Relaxed surfaces of NiTi11O24 (C2/m)

Miller indices refer to the conventional cell with roughly a = 13.5 Å, b = 6.5 Å, c = 8.8 Å, beta = 103.8°. A slab's termination, or an adsorbate's site, needn't be the most stable one. Unless it was free, the lattice is the bulk crystal's, which may come from another functional.

A (101) slab with H added as an adsorbate (1 H, 3 Ni, 72 O and 33 Ti atoms, net moment 1 μB), relaxed in r2SCAN+U with the first 36 atoms held:
109
Lattice="6.4733 0 0 0 17.751 0 0 0 23.8383" pbc="T T F"
O 6.46 2.995 6.129
O 0.002 14.742 6.143
O 6.46 5.936 6.177
O 6.468 8.892 6.184
O 0.007 11.822 6.171
O 6.468 17.747 6.294
Ti 6.459 1.591 7.209
Ti 0.005 16.15 7.216
O 2.013 1.471 7.277
O 4.439 1.481 7.287
O 2.016 4.45 7.253
O 4.433 4.443 7.271
Ti 6.458 4.494 7.263
O 2.017 7.402 7.263
O 4.44 7.399 7.265
Ti 6.466 7.427 7.259
O 2.029 10.357 7.269
O 4.437 10.355 7.258
Ti 6.469 10.369 7.275
Ti 0.007 13.238 7.287
O 2.036 13.309 7.276
O 4.443 13.301 7.252
O 2.023 16.263 7.283
O 4.453 16.272 7.275
Ni 3.236 11.829 7.375
Ti 3.212 2.971 7.577
Ti 3.227 5.945 7.57
Ti 3.232 8.923 7.562
Ti 3.254 14.732 7.562
Ti 3.232 17.73 7.552
O 6.465 2.949 8.696
O 6.463 5.904 8.721
O 6.467 8.872 8.723
O 6.473 11.841 8.715
O 0.001 14.804 8.708
O 6.47 17.749 8.844
O 3.177 2.97 9.387
O 3.219 5.921 9.4
O 3.236 8.861 9.398
O 3.25 11.833 9.402
O 3.29 14.791 9.399
O 3.232 17.742 9.385
Ti 3.261 1.486 10.644
Ti 0.007 2.92 10.631
Ti 6.46 5.914 10.586
Ti 3.242 10.376 10.576
Ti 3.232 13.25 10.599
Ti 6.458 14.84 10.646
Ni 6.469 0.01 10.676
O 1.253 1.439 10.675
O 5.086 1.545 10.672
O 1.268 4.419 10.681
O 5.15 4.424 10.682
Ti 3.234 4.503 10.748
O 1.288 7.385 10.674
O 5.166 7.387 10.681
Ti 6.472 8.883 10.655
O 1.302 10.356 10.674
O 5.18 10.359 10.679
Ti 0.006 11.854 10.662
O 1.32 13.331 10.675
O 5.197 13.334 10.68
O 1.382 16.22 10.685
Ti 3.207 16.253 10.695
O 5.211 16.329 10.685
Ti 3.227 7.376 10.771
O 3.175 2.957 11.945
O 3.248 11.824 11.95
O 3.233 0.012 11.966
O 3.215 5.915 11.95
O 3.232 8.881 11.956
O 3.29 14.78 11.964
O 0.007 0.015 12.516
O 0.001 5.922 12.632
O 0.008 11.841 12.639
O 6.46 2.935 12.701
O 0.002 8.864 12.654
O 0.006 14.813 12.664
Ti 3.237 0.003 13.791
Ti 3.227 3.023 13.764
Ti 3.237 8.824 13.786
Ti 3.242 11.796 13.776
Ti 3.258 14.764 13.773
Ti 6.468 4.597 13.897
O 4.44 4.436 14.047
Ni 3.232 5.921 13.97
O 2.01 1.477 14.096
O 4.454 1.481 14.073
Ti 6.47 1.515 14.101
O 2.022 4.435 14.093
O 2.035 7.391 14.111
O 4.436 7.389 14.098
Ti 6.473 7.418 14.103
Ti 0.003 10.315 14.06
O 2.031 10.346 14.093
O 4.45 10.343 14.092
Ti 0.012 13.211 14.061
O 2.038 13.304 14.083
O 4.452 13.296 14.099
Ti 0.011 16.09 14.111
O 2.03 16.27 14.076
O 4.457 16.281 14.082
O 0 0.011 15.052
O 6.462 5.891 15.155
O 0.001 8.864 15.192
O 0.009 11.804 15.171
O 0.007 14.742 15.222
O 6.446 3 15.307
H 0.22 3.081 16.229

A (101) slab with H added as an adsorbate (1 H, 3 Ni, 72 O and 33 Ti atoms, net moment 1 μB), relaxed in r2SCAN+U with the first 36 atoms held:
109
Lattice="6.4733 0 0 0 17.751 0 0 0 23.8383" pbc="T T F"
O 6.46 2.995 6.129
O 0.002 14.742 6.143
O 6.46 5.936 6.177
O 6.468 8.892 6.184
O 0.007 11.822 6.171
O 6.468 17.747 6.294
Ti 6.459 1.591 7.209
Ti 0.005 16.15 7.216
O 2.013 1.471 7.277
O 4.439 1.481 7.287
O 2.016 4.45 7.253
O 4.433 4.443 7.271
Ti 6.458 4.494 7.263
O 2.017 7.402 7.263
O 4.44 7.399 7.265
Ti 6.466 7.427 7.259
O 2.029 10.357 7.269
O 4.437 10.355 7.258
Ti 6.469 10.369 7.275
Ti 0.007 13.238 7.287
O 2.036 13.309 7.276
O 4.443 13.301 7.252
O 2.023 16.263 7.283
O 4.453 16.272 7.275
Ni 3.236 11.829 7.375
Ti 3.212 2.971 7.577
Ti 3.227 5.945 7.57
Ti 3.232 8.923 7.562
Ti 3.254 14.732 7.562
Ti 3.232 17.73 7.552
O 6.465 2.949 8.696
O 6.463 5.904 8.721
O 6.467 8.872 8.723
O 6.473 11.841 8.715
O 0.001 14.804 8.708
O 6.47 17.749 8.844
O 3.178 2.975 9.385
O 3.22 5.929 9.397
O 3.236 8.866 9.392
O 3.25 11.829 9.398
O 3.29 14.783 9.392
O 3.235 17.738 9.382
Ti 3.26 1.487 10.646
Ti 0.01 2.901 10.63
Ti 6.464 5.89 10.602
Ti 3.238 10.378 10.574
Ti 3.233 13.254 10.596
Ni 6.471 0.004 10.698
O 1.263 1.441 10.671
O 5.086 1.546 10.665
O 1.273 4.428 10.667
O 5.147 4.432 10.669
Ti 3.237 4.495 10.748
O 1.289 7.391 10.673
O 5.166 7.394 10.678
Ti 6.471 8.867 10.69
O 1.303 10.352 10.668
O 5.181 10.355 10.671
Ti 0.007 11.859 10.712
O 1.322 13.321 10.667
O 5.196 13.324 10.668
Ti 6.463 14.86 10.673
O 1.384 16.207 10.674
Ti 3.211 16.26 10.698
O 5.205 16.313 10.679
Ti 3.23 7.37 10.77
O 3.18 2.963 11.944
O 3.217 5.921 11.945
O 3.25 11.822 11.944
O 3.233 0.007 11.953
O 3.233 8.886 11.952
O 3.288 14.773 11.956
O -0.001 0.006 12.579
O 6.465 2.961 12.64
O 6.47 5.916 12.635
O 0.001 8.87 12.635
O 0.003 11.834 12.62
O 0.002 14.793 12.628
Ti 3.235 0.017 13.781
Ti 3.22 3.01 13.773
Ti 3.236 8.825 13.782
Ti 3.241 11.808 13.773
Ti 3.254 14.785 13.773
Ti 6.467 1.389 13.899
Ti 6.463 4.555 13.93
Ni 3.232 5.919 13.966
O 2.022 1.478 14.082
O 4.445 1.483 14.058
O 2.024 4.444 14.086
O 4.435 4.44 14.055
O 2.031 7.394 14.098
O 4.439 7.393 14.087
Ti 6.471 7.391 14.1
Ti 0.002 10.339 14.095
O 4.45 10.347 14.086
O 2.026 10.351 14.083
Ti 0.009 13.294 14.091
O 2.032 13.303 14.072
O 4.451 13.297 14.092
Ti 0.005 16.216 14.061
O 2.033 16.26 14.07
O 4.446 16.27 14.089
O 0.001 0.014 15.084
O 6.457 2.959 15.182
O 6.462 5.889 15.158
O -0.001 8.863 15.18
O 0.008 11.826 15.166
O 0.006 14.787 15.17
H 0.073 2.944 16.135

A (101) slab with H added as an adsorbate (1 H, 3 Ni, 72 O and 33 Ti atoms, net moment 1 μB), relaxed in r2SCAN+U with the first 36 atoms held:
109
Lattice="6.4733 0 0 0 17.751 0 0 0 23.8383" pbc="T T F"
O 6.46 2.995 6.129
O 0.002 14.742 6.143
O 6.46 5.936 6.177
O 6.468 8.892 6.184
O 0.007 11.822 6.171
O 6.468 17.747 6.294
Ti 6.459 1.591 7.209
Ti 0.005 16.15 7.216
O 2.013 1.471 7.277
O 4.439 1.481 7.287
O 2.016 4.45 7.253
O 4.433 4.443 7.271
Ti 6.458 4.494 7.263
O 2.017 7.402 7.263
O 4.44 7.399 7.265
Ti 6.466 7.427 7.259
O 2.029 10.357 7.269
O 4.437 10.355 7.258
Ti 6.469 10.369 7.275
Ti 0.007 13.238 7.287
O 2.036 13.309 7.276
O 4.443 13.301 7.252
O 2.023 16.263 7.283
O 4.453 16.272 7.275
Ni 3.236 11.829 7.375
Ti 3.212 2.971 7.577
Ti 3.227 5.945 7.57
Ti 3.232 8.923 7.562
Ti 3.254 14.732 7.562
Ti 3.232 17.73 7.552
O 6.465 2.949 8.696
O 6.463 5.904 8.721
O 6.467 8.872 8.723
O 6.473 11.841 8.715
O 0.001 14.804 8.708
O 6.47 17.749 8.844
O 3.222 2.934 9.396
O 3.228 5.914 9.399
O 3.233 8.862 9.397
O 3.237 11.845 9.399
O 3.243 14.826 9.406
O 3.232 17.743 9.382
Ti 6.469 2.936 10.648
Ti 6.469 5.92 10.599
Ti 3.231 10.381 10.571
Ti 3.229 13.259 10.595
Ni 6.469 0.007 10.715
O 1.278 1.396 10.664
O 5.184 1.396 10.664
Ti 3.233 1.468 10.653
O 1.294 4.404 10.662
O 5.165 4.403 10.661
Ti 3.233 4.495 10.745
O 1.293 7.383 10.67
O 5.169 7.383 10.672
Ti 6.469 8.884 10.651
O 1.295 10.362 10.667
O 5.171 10.363 10.669
Ti 6.467 11.849 10.675
O 1.299 13.356 10.664
O 5.171 13.355 10.666
Ti 6.465 14.828 10.652
Ti 3.229 16.276 10.703
O 1.282 16.364 10.675
O 5.185 16.364 10.674
Ti 3.232 7.375 10.766
O 3.231 2.928 11.93
O 3.231 5.906 11.94
O 3.232 8.884 11.946
O 3.233 11.837 11.937
O 3.233 14.818 11.946
O 3.232 0.01 11.962
O 6.47 0.007 12.567
O 6.467 2.941 12.612
O 6.469 5.905 12.617
O 6.47 8.864 12.633
O 6.472 11.847 12.614
O 6.472 14.821 12.611
Ti 3.233 0.015 13.801
Ti 3.234 3.009 13.773
Ti 3.232 8.828 13.779
Ti 3.234 11.809 13.767
Ti 3.233 14.785 13.779
Ti 6.47 1.396 13.911
Ti 6.469 4.58 13.932
Ni 3.232 5.919 13.957
Ti 6.47 16.18 14.044
O 2.023 1.483 14.079
O 4.443 1.482 14.077
O 2.027 4.435 14.058
O 4.438 4.436 14.055
O 2.031 7.393 14.087
O 4.434 7.393 14.086
Ti 6.469 7.426 14.067
Ti 6.47 10.34 14.053
O 2.024 10.354 14.078
O 4.443 10.354 14.076
O 2.027 13.31 14.073
O 4.441 13.311 14.071
Ti 6.471 13.265 14.061
O 2.028 16.27 14.091
O 4.438 16.27 14.089
O 6.47 0.014 15.06
O 6.469 5.895 15.141
O 6.469 11.825 15.149
O 6.467 2.96 15.171
O 6.47 8.869 15.163
O 6.47 14.778 15.155
H 0.031 2.943 16.128

A (101) slab (3 Ni, 72 O and 33 Ti atoms), relaxed in r2SCAN+U with the first 36 atoms held:
108
Lattice="6.4733 0 0 0 17.751 0 0 0 23.8383" pbc="T T F"
O 6.46 2.995 6.129
O 0.002 14.742 6.143
O 6.46 5.936 6.177
O 6.468 8.892 6.184
O 0.007 11.822 6.171
O 6.468 17.747 6.294
Ti 6.459 1.591 7.209
Ti 0.005 16.15 7.216
O 2.013 1.471 7.277
O 4.439 1.481 7.287
O 2.016 4.45 7.253
O 4.433 4.443 7.271
Ti 6.458 4.494 7.263
O 2.017 7.402 7.263
O 4.44 7.399 7.265
Ti 6.466 7.427 7.259
O 2.029 10.357 7.269
O 4.437 10.355 7.258
Ti 6.469 10.369 7.275
Ti 0.007 13.238 7.287
O 2.036 13.309 7.276
O 4.443 13.301 7.252
O 2.023 16.263 7.283
O 4.453 16.272 7.275
Ni 3.236 11.829 7.375
Ti 3.212 2.971 7.577
Ti 3.227 5.945 7.57
Ti 3.232 8.923 7.562
Ti 3.254 14.732 7.562
Ti 3.232 17.73 7.552
O 6.465 2.949 8.696
O 6.463 5.904 8.721
O 6.467 8.872 8.723
O 6.473 11.841 8.715
O 0.001 14.804 8.708
O 6.47 17.749 8.844
O 3.222 2.932 9.4
O 3.227 5.914 9.402
O 3.233 8.859 9.399
O 3.236 11.845 9.399
O 3.243 14.83 9.407
O 3.232 17.742 9.386
Ti 6.469 2.935 10.647
Ti 6.468 5.917 10.599
Ti 6.469 8.882 10.649
Ti 3.232 10.379 10.569
Ti 3.23 13.26 10.592
Ni 6.469 0.006 10.713
O 1.281 1.393 10.66
O 5.181 1.392 10.661
Ti 3.233 1.471 10.658
O 1.296 4.405 10.659
O 5.162 4.404 10.658
Ti 3.232 4.494 10.75
O 1.294 7.382 10.672
O 5.167 7.383 10.673
O 1.296 10.362 10.665
O 5.171 10.363 10.667
Ti 6.468 11.847 10.673
O 1.3 13.356 10.662
O 5.17 13.355 10.663
Ti 6.467 14.827 10.651
Ti 3.23 16.279 10.706
O 1.284 16.365 10.678
O 5.183 16.365 10.677
Ti 3.232 7.371 10.772
O 3.231 2.928 11.946
O 3.232 8.884 11.948
O 3.233 11.838 11.936
O 3.233 14.818 11.949
O 3.232 0.017 11.983
O 3.231 5.9 11.954
O 6.469 0.008 12.558
O 6.467 2.94 12.582
O 6.467 5.905 12.609
O 6.469 8.868 12.626
O 6.471 11.847 12.611
O 6.471 14.815 12.605
Ti 3.232 0.008 13.822
Ti 3.232 3.007 13.791
Ti 3.232 8.833 13.781
Ti 3.233 11.809 13.765
Ti 3.233 14.781 13.778
Ti 6.469 1.392 13.91
Ti 6.468 4.582 13.937
Ni 3.231 5.916 13.981
Ti 6.469 10.344 14.05
Ti 6.469 16.179 14.037
O 2.011 1.504 14.116
O 4.453 1.504 14.116
O 2.01 4.415 14.09
O 4.453 4.415 14.091
O 2.035 7.392 14.091
O 4.429 7.392 14.092
Ti 6.468 7.427 14.059
O 2.023 10.356 14.075
O 4.442 10.356 14.074
O 2.027 13.313 14.07
O 4.44 13.313 14.068
Ti 6.47 13.266 14.058
O 2.031 16.278 14.088
O 4.434 16.278 14.087
O 6.469 17.746 15.042
O 6.469 5.914 15.127
O 6.469 11.826 15.146
O 6.469 14.777 15.149
O 6.468 2.951 15.19
O 6.469 8.871 15.155
